Relaxed point defects in Bi7Ta3O18 (P1)

Each is one defect in a periodic cell, named by the atoms that it adds and removes. Nearby atoms may have rearranged, and its site needn't be the most stable one. Unless it was free, the lattice is the bulk crystal's, which may come from another functional.

Ti in place of one Bi atom (Bi27O72Ta12Ti, charge +1), loosely relaxed in r2SCAN:
112
Lattice="-6.6452 -7.6147 0.0371 -6.6654 7.6114 0.032 1.1461 3.792 -16.2097" pbc="T T T"
Bi -2.348 1.861 -16.031
Bi -2.356 5.668 -15.999
Bi -8.998 1.881 -15.914
Bi -9.008 5.68 -15.896
O -4.468 1.585 -15.259
O -4.464 -1.643 -15.214
O -7.326 -0.045 -15.173
O -4.461 5.958 -15.242
O -7.339 7.588 -15.19
O -4.472 9.212 -15.216
O -1.276 3.784 -15.136
O -7.911 3.793 -15.032
O -2.385 1.586 -13.737
O -4.063 3.788 -13.658
O -2.393 5.965 -13.683
O -9.055 1.585 -13.595
O -10.713 3.783 -13.552
O -9.057 5.982 -13.622
Ta -4.42 1.884 -13.228
Ta -4.423 5.679 -13.168
Ta -4.413 -1.935 -13.13
Bi -7.551 -0.055 -13.116
Ta -11.07 1.887 -13.098
Bi -7.545 7.622 -13.124
O -6.297 -2.287 -12.996
O -6.285 2.249 -12.997
Bi -1.306 3.773 -13.025
O -6.298 5.321 -12.989
O -4.836 7.591 -12.973
O -6.316 9.847 -13.031
O -4.812 -0.015 -12.945
Bi -7.922 3.784 -12.935
O -3.682 2.175 -11.465
O -3.798 5.479 -11.37
O -3.813 -2.137 -11.328
O -10.514 2.106 -11.268
O -2.829 0.014 -9.865
O -8.03 -2.313 -9.65
O -9.535 0.014 -9.672
O -1.356 2.34 -9.651
Bi -6.319 -3.756 -9.578
Ta -3.224 1.916 -9.616
Ta -3.188 -1.86 -9.476
O -8.027 2.281 -9.544
Bi -6.201 3.818 -9.537
O -8.003 5.324 -9.527
Ta -3.248 5.741 -9.489
Bi -6.679 0.071 -9.439
Ta -9.894 1.928 -9.414
Bi -6.735 7.591 -9.334
O -5.201 1.631 -9.201
O -3.678 3.801 -9.108
O -5.217 -1.581 -8.971
O -10.3 3.835 -9.028
O -5.244 6.009 -9.015
O -11.918 1.593 -8.861
O -3.063 1.518 -7.565
O -6.34 -3.697 -7.458
O -3.062 -1.448 -7.476
O -9.634 -1.685 -7.441
O -6.873 0.098 -7.359
O -9.785 1.656 -7.37
O -6.338 3.721 -7.442
O -7.218 7.622 -7.272
Bi -8.635 3.863 -6.708
Bi -2.135 3.912 -6.729
Bi -5.116 -1.844 -6.591
Bi -11.908 1.985 -6.494
Ti -2.259 0.384 -6.444
Bi -5.49 2.02 -6.21
Bi -8.76 -0.059 -6.139
Bi -5.509 5.698 -6.149
O -4.057 -3.753 -5.828
O -4.165 3.862 -5.748
O -11.04 -0.045 -5.397
O -3.777 -0.021 -5.37
O -1.546 1.842 -5.366
O -7.639 2.308 -5.387
O -7.987 -2.256 -5.29
O -7.784 5.325 -5.262
O -5.696 -5.326 -3.911
O -7.206 -0.028 -3.887
O -5.526 2.186 -3.854
O -5.616 -2.241 -3.765
O -5.536 5.414 -3.83
O -7.187 7.556 -3.719
Bi -4.15 -3.82 -3.374
Ta -7.532 -1.91 -3.354
Ta -0.923 1.827 -3.393
O -9.426 1.53 -3.3
Ta -7.541 1.87 -3.349
Bi -3.971 3.833 -3.289
Ta -7.609 5.698 -3.317
Bi -11.081 -0.043 -3.191
Bi -4.333 0.015 -3.228
O -7.862 -3.846 -2.975
O -9.48 -1.551 -3.041
O -2.785 -1.599 -2.971
O -2.793 1.526 -2.851
O -7.743 3.767 -2.86
O -6.977 -6.058 -1.49
O -7.134 -1.606 -1.452
O -7.068 1.505 -1.51
O -6.993 5.976 -1.443
O -4.475 -3.838 -1.114
O -4.453 3.851 -1.101
O -4.536 -0.033 -0.676
O -11.159 -0.022 -0.559
Bi -6.605 -3.866 -0.4
Bi -6.593 3.821 -0.387
Bi -6.616 -0.031 0.007
Bi -13.252 -0.025 0.058

Ti in place of one Bi atom (Bi27O72Ta12Ti, charge -1), loosely relaxed in r2SCAN:
112
Lattice="-6.6452 -7.6147 0.0371 -6.6654 7.6114 0.032 1.1461 3.792 -16.2097" pbc="T T T"
Bi -2.351 5.669 -16.178
Bi -9.016 1.803 -16.067
Bi -2.535 1.775 -16.116
Bi -5.528 3.788 -16.125
Bi -8.886 5.586 -16.094
Bi -5.463 11.31 -16.106
O -6.997 -0.058 -15.352
O -1.115 3.686 -15.281
O -4.443 -1.585 -15.221
O -4.542 1.34 -15.172
O -4.391 5.898 -15.205
O -4.428 9.309 -15.218
O -7.756 3.842 -15.135
O -2.247 1.54 -13.833
O -8.89 5.964 -13.804
O -2.211 5.952 -13.786
O -8.904 1.504 -13.689
O -3.834 3.718 -13.645
O -10.463 3.773 -13.588
Bi -7.351 -0.104 -13.279
Bi -7.233 7.57 -13.316
Ta -4.299 1.819 -13.232
Bi -1.174 3.687 -13.182
Ta -4.198 5.627 -13.166
O -6.086 -2.35 -13.05
Ta -4.195 -1.963 -13.111
Ta -10.875 1.862 -13.123
O -6.114 9.842 -13.079
O -6.152 2.245 -13.046
Bi -7.799 3.812 -13.033
O -6.079 5.257 -12.956
O -4.649 -0.071 -12.853
O -4.545 7.563 -12.92
O -3.568 -2.192 -11.362
O -3.691 2.093 -11.386
O -3.518 5.416 -11.4
O -10.371 2.175 -11.297
O -9.44 0.025 -9.711
O -2.765 0.021 -9.712
Bi -6.294 -3.712 -9.594
Ta -3.171 1.926 -9.552
O -7.972 2.325 -9.599
O -1.323 2.346 -9.641
Bi -6.295 3.924 -9.613
O -7.941 5.401 -9.569
Bi -6.763 7.593 -9.57
O -7.929 -2.214 -9.521
Bi -6.713 -0.026 -9.523
Ta -3.233 5.745 -9.454
Ta -3.211 -1.865 -9.4
Ta -9.817 1.926 -9.45
O -5.205 6.041 -9.292
O -5.183 -1.565 -9.219
O -3.606 3.824 -9.084
O -11.848 1.589 -8.977
O -5.182 1.574 -9.023
O -10.235 3.832 -9.007
O -6.359 -3.837 -7.493
O -3.048 -1.586 -7.454
O -3.115 1.626 -7.469
O -6.384 3.802 -7.521
O -9.758 -1.587 -7.44
O -6.934 0.087 -7.441
O -9.779 1.626 -7.415
O -6.927 7.713 -7.433
Bi -5.306 1.812 -6.754
Bi -11.993 1.778 -6.715
Bi -8.748 3.828 -6.557
Bi -2.103 3.836 -6.644
Bi -2.171 0.014 -6.183
Bi -5.48 -2.021 -6.102
Bi -8.818 -0.052 -6.14
Bi -5.485 5.571 -6.097
O -4.133 3.818 -5.667
O -4.092 -3.741 -5.599
O -4.405 0.005 -5.484
O -11.064 -0.057 -5.434
O -7.828 -2.165 -5.34
O -7.828 5.419 -5.25
O -1.374 2.285 -5.19
O -7.919 2.32 -5.14
O -5.707 -2.252 -3.834
O -5.672 5.395 -3.777
O -7.266 0.05 -3.692
O -5.699 -5.355 -3.597
O -0.627 0.063 -3.599
Ta -7.667 1.926 -3.252
Ta -0.972 1.98 -3.306
O -5.689 2.215 -3.313
Bi -4.185 -3.828 -3.249
Ta -7.663 -1.864 -3.216
O -9.549 -1.493 -3.176
Bi -11.202 0.04 -3.189
Bi -4.543 0.107 -3.183
Bi -4.119 3.778 -3.23
Ta -7.691 5.73 -3.211
O -2.886 -1.527 -3.12
O -9.591 1.575 -2.994
O -8.032 -3.739 -2.905
O -2.887 1.568 -2.88
O -7.906 3.842 -2.822
O -7.257 -1.519 -1.4
O -7.231 6.032 -1.333
O -7.16 -5.674 -1.189
O -5.139 -3.665 -1.197
O -7.545 1.584 -1.152
O -4.37 3.837 -0.976
O -11.212 -0.225 -0.758
O -4.661 0.204 -0.84
Ti -6.483 -4.206 -0.098
Bi -6.863 3.727 -0.082
O -9.165 3.808 -0.102

Ti in place of one Bi atom (Bi27O72Ta12Ti, atomic moments summing to 0.8 μB), loosely relaxed in r2SCAN:
112
Lattice="-6.6452 -7.6147 0.0371 -6.6654 7.6114 0.032 1.1461 3.792 -16.2097" pbc="T T T"
Bi -5.51 3.784 -16.173
Bi -12.089 3.787 -16.127
Bi -9 1.867 -15.974
Bi -2.358 1.893 -15.952
Bi -2.366 5.667 -15.981
Bi -8.967 5.71 -15.897
O -4.474 9.236 -15.254
O -4.449 -1.629 -15.219
O -7.307 -0.016 -15.206
O -4.454 1.566 -15.212
O -4.478 5.976 -15.249
O -7.897 3.818 -15.056
O -1.258 3.797 -15.091
O -7.308 7.575 -15.144
O -9.042 1.585 -13.685
O -2.397 5.994 -13.722
O -2.384 1.599 -13.649
O -10.721 3.793 -13.606
O -4.067 3.789 -13.642
O -9.042 5.989 -13.616
Ta -4.406 -1.923 -13.16
Bi -7.543 -0.012 -13.151
Ta -4.411 1.896 -13.153
Ta -4.41 5.682 -13.157
Ta -11.054 1.898 -13.135
Bi -7.497 7.608 -13.052
O -6.289 -2.279 -12.999
O -6.3 2.241 -13.013
Bi -7.938 3.791 -12.962
Bi -1.277 3.788 -12.994
O -6.293 5.327 -12.966
O -4.842 7.598 -12.989
O -6.303 9.859 -12.995
O -4.817 -0.015 -12.928
O -3.784 -2.178 -11.364
O -10.371 2.127 -11.385
O -3.808 2.158 -11.359
O -3.714 5.465 -11.416
O -9.359 -0.009 -9.796
O -3.029 -0.008 -9.794
O -7.967 -2.339 -9.663
O -7.985 2.343 -9.695
Bi -6.25 -3.888 -9.625
O -1.343 2.221 -9.634
Bi -6.281 3.893 -9.633
O -8.004 5.375 -9.562
Ta -3.197 -1.905 -9.509
Bi -6.655 -0.024 -9.523
Ta -9.823 1.882 -9.479
Ta -3.19 1.895 -9.512
Ta -3.174 5.721 -9.504
O -11.879 1.469 -9.259
O -5.235 6.115 -9.289
O -10.319 3.774 -9.092
O -3.65 3.823 -9.122
Ti -6.33 7.607 -9.137
O -5.257 -1.679 -9.019
O -5.257 1.644 -9.007
O -6.364 -3.89 -7.529
O -9.736 -1.577 -7.509
O -3.153 -1.613 -7.469
O -6.901 0.025 -7.455
O -9.73 1.573 -7.514
O -3.14 1.61 -7.477
O -6.372 3.822 -7.536
O -6.948 7.643 -7.39
Bi -5.308 1.889 -6.687
Bi -8.692 3.765 -6.683
Bi -2.049 3.843 -6.719
Bi -5.271 -1.928 -6.592
Bi -8.825 0.001 -6.215
Bi -2.128 -0.003 -6.188
Bi -12.121 1.978 -6.159
Bi -5.438 5.614 -6.15
O -4.101 -3.78 -5.747
O -4.103 3.793 -5.734
O -4.434 -0.03 -5.473
O -1.083 2.256 -5.41
O -7.776 5.358 -5.365
O -7.915 -2.263 -5.268
O -10.999 -0.045 -5.334
O -7.883 2.274 -5.264
O -5.575 -5.365 -3.868
O -0.547 -0.004 -3.909
O -5.597 5.334 -3.871
O -5.603 -2.221 -3.695
O -7.197 -0.002 -3.735
O -5.613 2.208 -3.591
Ta -0.919 1.875 -3.375
Bi -4.049 -3.756 -3.325
Ta -7.584 -1.911 -3.34
Bi -4.547 -0.011 -3.302
O -2.804 1.527 -3.273
Ta -7.585 1.901 -3.333
Bi -4.06 3.739 -3.327
Ta -7.589 5.726 -3.335
O -2.806 -1.538 -3.233
Bi -11.068 0.002 -3.127
O -9.485 1.522 -3.066
O -9.472 -1.53 -3.016
O -7.827 -3.834 -2.878
O -7.85 3.824 -2.868
O -7.032 -6.08 -1.504
O -7.049 6.084 -1.508
O -7.136 -1.613 -1.402
O -7.224 1.589 -1.368
O -4.429 -3.763 -1.081
O -4.443 3.816 -1.061
O -11.16 0.007 -0.553
O -4.545 -0.02 -0.617
Bi -6.579 -3.783 -0.396
Bi -6.613 3.767 -0.371

Ti in place of one Bi atom (Bi27O72Ta12Ti, charge +1), loosely relaxed in HSE06:
112
Lattice="-6.6452 -7.6147 0.0371 -6.6654 7.6114 0.032 1.1461 3.792 -16.2097" pbc="T T T"
Bi -2.354 1.87 -16.014
Bi -2.368 5.653 -15.983
Bi -9.007 1.891 -15.888
Bi -9.017 5.669 -15.873
O -4.451 1.589 -15.265
O -4.457 -1.647 -15.215
O -7.335 -0.047 -15.181
O -4.447 5.95 -15.244
O -7.342 7.585 -15.194
O -4.463 9.205 -15.213
O -1.296 3.779 -15.13
O -7.93 3.794 -15.027
O -2.382 1.582 -13.74
O -2.389 5.964 -13.688
O -9.056 1.58 -13.601
O -4.059 3.785 -13.631
O -9.061 5.978 -13.625
O -10.72 3.777 -13.522
Ta -4.407 1.88 -13.227
Ta -4.412 5.676 -13.174
Ta -4.408 -1.937 -13.13
Bi -7.545 -0.064 -13.136
Ta -11.063 1.879 -13.092
Bi -7.544 7.616 -13.147
O -6.291 -2.286 -13.006
O -4.805 -0.018 -12.979
O -6.272 2.247 -13.019
Bi -1.272 3.772 -13.037
O -6.288 5.325 -13
O -4.827 7.585 -12.997
O -6.308 9.839 -13.029
Bi -7.879 3.781 -12.943
O -3.7 2.138 -11.46
O -3.799 5.501 -11.378
O -3.817 -2.113 -11.333
O -10.519 2.067 -11.27
O -2.845 0.018 -9.838
O -8.048 -2.309 -9.661
O -1.382 2.357 -9.663
Bi -6.373 -3.763 -9.593
O -9.553 0.01 -9.644
Ta -3.245 1.913 -9.609
O -8.044 2.278 -9.551
Ta -3.191 -1.863 -9.479
Bi -6.206 3.816 -9.516
O -8.011 5.331 -9.52
Ta -3.264 5.745 -9.499
Bi -6.671 0.075 -9.44
Ta -9.898 1.929 -9.416
Bi -6.739 7.581 -9.321
O -5.213 1.635 -9.194
O -10.301 3.832 -9.062
O -3.698 3.805 -9.127
O -5.218 -1.567 -8.963
O -5.247 6.007 -9.035
O -11.931 1.603 -8.853
O -3.042 1.535 -7.568
O -6.344 -3.694 -7.482
O -3.07 -1.486 -7.483
O -9.625 -1.689 -7.448
O -6.899 0.079 -7.377
O -9.798 1.667 -7.378
O -6.356 3.724 -7.43
O -7.232 7.591 -7.267
Bi -5.11 -1.865 -6.65
Bi -8.644 3.879 -6.683
Bi -2.16 3.948 -6.716
Bi -11.882 2.004 -6.527
Ti -2.249 0.432 -6.441
Bi -8.757 -0.07 -6.161
Bi -5.512 2.059 -6.175
Bi -5.535 5.713 -6.095
O -4.079 -3.753 -5.849
O -4.172 3.874 -5.735
O -11.037 -0.054 -5.381
O -3.726 -0.016 -5.372
O -1.525 1.837 -5.363
O -7.626 2.324 -5.385
O -7.994 -2.233 -5.297
O -7.76 5.318 -5.243
O -5.69 -5.324 -3.874
O -7.208 -0.03 -3.88
O -5.523 2.187 -3.856
O -5.53 5.416 -3.817
O -5.625 -2.259 -3.74
O -7.189 7.555 -3.688
Bi -4.167 -3.815 -3.365
Ta -7.527 -1.909 -3.36
Ta -0.91 1.831 -3.398
Ta -7.53 1.869 -3.35
Bi -4.278 0.014 -3.256
O -9.411 1.537 -3.317
Bi -3.978 3.834 -3.261
Ta -7.592 5.694 -3.292
Bi -11.039 -0.03 -3.204
O -9.479 -1.555 -3.052
O -7.869 -3.847 -2.997
O -2.765 -1.601 -2.962
O -2.786 1.534 -2.868
O -7.726 3.763 -2.863
O -6.993 -6.048 -1.479
O -7.148 -1.607 -1.458
O -7.069 1.494 -1.523
O -6.986 5.965 -1.426
O -4.488 -3.838 -1.129
O -4.463 3.851 -1.098
O -4.541 -0.039 -0.661
O -11.166 -0.018 -0.525
Bi -6.588 -3.871 -0.396
Bi -6.573 3.826 -0.363
Bi -13.249 -0.016 0.034
Bi -6.613 -0.045 -0.028

Ti in place of one Bi atom (Bi27O72Ta12Ti, charge -1), loosely relaxed in HSE06:
112
Lattice="-6.6452 -7.6147 0.0371 -6.6654 7.6114 0.032 1.1461 3.792 -16.2097" pbc="T T T"
Bi -2.39 1.898 -16.084
Bi -8.933 5.674 -16.032
Bi -2.244 5.788 -15.956
Bi -8.905 1.756 -15.91
O -7.5 -0.015 -15.602
O -4.449 -1.647 -15.281
O -4.414 1.66 -15.236
O -4.436 5.999 -15.25
O -7.236 7.644 -15.216
O -4.424 9.159 -15.239
O -7.808 3.822 -15.12
O -1.19 3.836 -15.15
O -8.991 6.015 -13.762
O -2.333 1.594 -13.674
O -10.67 3.778 -13.655
O -2.337 5.998 -13.668
O -8.987 1.595 -13.627
O -3.974 3.802 -13.589
Ta -4.313 -1.935 -13.27
Ta -11.001 1.882 -13.172
Ta -4.311 1.912 -13.195
Ta -4.321 5.713 -13.155
Bi -7.49 7.625 -13.186
Bi -1.19 3.806 -13.084
O -6.21 5.331 -13.05
O -6.242 9.851 -13.089
O -6.182 -2.278 -12.974
Bi -7.268 -0.001 -12.983
O -4.724 -0.024 -13.01
O -6.211 2.241 -13.034
Bi -7.818 3.803 -13.046
O -4.771 7.601 -12.983
O -3.547 -2.206 -11.527
O -3.79 2.08 -11.359
O -10.518 2.097 -11.329
O -3.813 5.486 -11.342
O -2.856 -0.045 -9.871
Bi -6.98 -0.082 -9.653
O -9.598 -0.022 -9.681
Bi -6.364 -3.707 -9.583
O -8.072 -2.28 -9.62
Ta -3.339 -1.931 -9.649
O -8.122 2.294 -9.631
O -1.411 2.277 -9.58
O -5.286 -1.621 -9.461
Ta -3.245 1.832 -9.513
Ta -9.972 1.875 -9.492
Bi -6.418 3.792 -9.535
O -8.06 5.314 -9.539
Ta -3.357 5.666 -9.432
Bi -6.858 7.529 -9.362
O -10.396 3.802 -9.134
O -3.665 3.758 -9.082
O -5.251 1.568 -8.982
O -5.31 5.971 -9.044
O -11.914 1.503 -8.877
O -3.19 -1.551 -7.596
O -6.336 -3.712 -7.492
O -3.071 1.332 -7.514
O -6.419 3.654 -7.451
O -9.78 -1.649 -7.426
O -9.754 1.71 -7.429
O -7.293 7.544 -7.32
O -6.485 -0.044 -6.796
Bi -5.201 1.733 -6.751
Bi -2.007 3.782 -6.687
Bi -11.889 1.89 -6.575
Bi -8.767 3.745 -6.626
Ti -2.366 -0.386 -6.549
Bi -5.206 5.643 -6.308
Bi -5.524 -1.964 -6.095
Bi -8.642 0.04 -6.11
O -10.762 3.589 -5.655
O -3.954 3.96 -5.663
O -7.723 -2.239 -5.384
O -3.776 -0.076 -5.378
O -10.99 0.005 -5.42
O -7.994 2.232 -5.287
O -8.254 5.741 -5.343
O -1.208 2.383 -5.229
O -5.764 5.331 -4.038
O -7.389 0.057 -3.854
O -5.638 -2.132 -3.793
O -0.577 0.08 -3.743
O -5.699 2.303 -3.602
O -5.606 -5.38 -3.478
Ta -0.943 1.931 -3.408
Ta -7.637 5.783 -3.386
Bi -4.02 -3.884 -3.28
Ta -7.604 -1.857 -3.273
Ta -7.572 1.936 -3.321
Bi -4.13 3.823 -3.342
O -9.498 -1.543 -3.239
Bi -4.3 0.043 -3.191
Bi -11.122 0.089 -3.179
O -9.581 1.646 -3.035
O -2.852 1.679 -3.004
O -7.966 3.869 -3.031
O -7.799 -3.74 -2.814
O -2.781 -1.446 -2.817
O -6.924 6.037 -1.574
O -7.195 -1.475 -1.46
O -7.286 1.57 -1.422
O -7.253 -5.962 -1.32
O -4.346 -3.783 -1.062
O -4.399 3.873 -1.041
O -4.558 -0.08 -0.783
O -11.185 0.145 -0.711
Bi -6.646 -3.901 -0.455
Bi -6.536 3.829 -0.347
Bi -13.232 0.004 -0.017
Bi -6.583 0.046 0.032

Ti in place of one Bi atom (Bi27O72Ta12Ti, atomic moments summing to 0.9 μB), loosely relaxed in HSE06:
112
Lattice="-6.6452 -7.6147 0.0371 -6.6654 7.6114 0.032 1.1461 3.792 -16.2097" pbc="T T T"
Bi -2.403 1.89 -15.996
Bi -2.38 5.675 -15.981
Bi -9.042 1.88 -15.914
Bi -9.006 5.668 -15.924
O -4.459 -1.65 -15.239
O -7.342 -0.038 -15.196
O -4.446 1.619 -15.224
O -4.468 5.951 -15.236
O -7.344 7.61 -15.201
O -4.465 9.193 -15.223
O -7.929 3.79 -15.055
O -1.301 3.8 -15.116
O -2.385 1.593 -13.673
O -9.045 5.983 -13.675
O -2.397 5.987 -13.684
O -9.052 1.581 -13.628
O -10.717 3.774 -13.552
O -4.034 3.789 -13.557
Ta -4.391 -1.935 -13.153
Bi -7.534 -0.035 -13.153
Ta -4.412 1.885 -13.182
Bi -7.546 7.616 -13.158
Ta -11.071 1.882 -13.128
Ta -4.395 5.682 -13.137
O -6.275 -2.288 -12.984
O -4.817 -0.024 -12.995
O -6.287 2.245 -13.029
Bi -7.892 3.794 -12.972
Bi -1.264 3.78 -13.033
O -6.275 5.317 -12.984
O -4.835 7.588 -12.994
O -6.309 9.844 -13.047
O -3.729 -2.116 -11.404
O -3.823 2.067 -11.364
O -3.778 5.525 -11.35
O -10.521 2.047 -11.304
O -2.833 -0.007 -9.792
O -9.523 -0.005 -9.669
Bi -6.304 -3.681 -9.575
O -8.065 2.312 -9.624
O -1.377 2.324 -9.634
Bi -6.322 3.874 -9.577
O -8.029 5.311 -9.561
O -8.029 -2.265 -9.525
Ta -3.255 -1.893 -9.472
Bi -6.712 -0.011 -9.486
Ta -9.891 1.898 -9.464
Ta -3.201 1.888 -9.528
Ta -3.286 5.718 -9.431
Bi -6.765 7.593 -9.387
O -5.266 -1.614 -9.213
O -10.357 3.802 -9.118
O -3.671 3.796 -9.13
O -5.291 5.982 -9.089
O -5.225 1.57 -8.986
O -11.905 1.539 -8.881
O -6.291 -3.781 -7.474
O -3.124 -1.581 -7.543
O -3.095 1.555 -7.502
O -6.329 3.69 -7.487
O -9.811 -1.607 -7.407
O -6.925 0.056 -7.426
O -9.783 1.639 -7.417
O -7.155 7.649 -7.335
Bi -5.207 1.866 -6.707
Bi -2.002 3.735 -6.688
Bi -11.917 1.871 -6.606
Bi -8.675 3.864 -6.622
Ti -2.253 -0.129 -6.484
Bi -5.362 -2.05 -6.173
Bi -8.752 -0.009 -6.187
Bi -5.292 5.62 -6.247
O -4.062 3.794 -5.784
O -10.759 3.776 -5.73
O -7.697 -2.272 -5.396
O -3.864 -0.058 -5.396
O -11.03 -0.042 -5.406
O -1.296 2.196 -5.301
O -7.883 2.323 -5.286
O -8.044 5.59 -5.331
O -5.632 5.321 -3.98
O -5.534 -2.243 -3.902
O -7.18 0.018 -3.885
O -5.563 -5.412 -3.657
O -0.508 0.019 -3.738
O -5.574 2.215 -3.662
Ta -7.543 -1.887 -3.362
Ta -7.516 1.894 -3.388
Ta -0.901 1.891 -3.428
Ta -7.606 5.738 -3.368
Bi -4.043 -3.887 -3.301
O -9.407 -1.522 -3.263
Bi -4.297 0.029 -3.263
Bi -4.091 3.768 -3.333
Bi -11.078 0.051 -3.228
O -9.469 1.546 -3.149
O -2.783 1.584 -2.97
O -7.751 -3.785 -2.914
O -2.747 -1.517 -2.908
O -7.801 3.825 -2.937
O -7.042 -1.524 -1.541
O -6.926 6.002 -1.519
O -7.091 -5.984 -1.396
O -7.199 1.575 -1.447
O -4.469 -3.815 -1.097
O -4.475 3.848 -1.108
O -11.18 -0.007 -0.556
O -4.549 0.006 -0.642
Bi -6.599 -3.893 -0.401
Bi -6.6 3.813 -0.404
Bi -13.271 -0.007 -0.009
Bi -6.633 0.023 -0.034
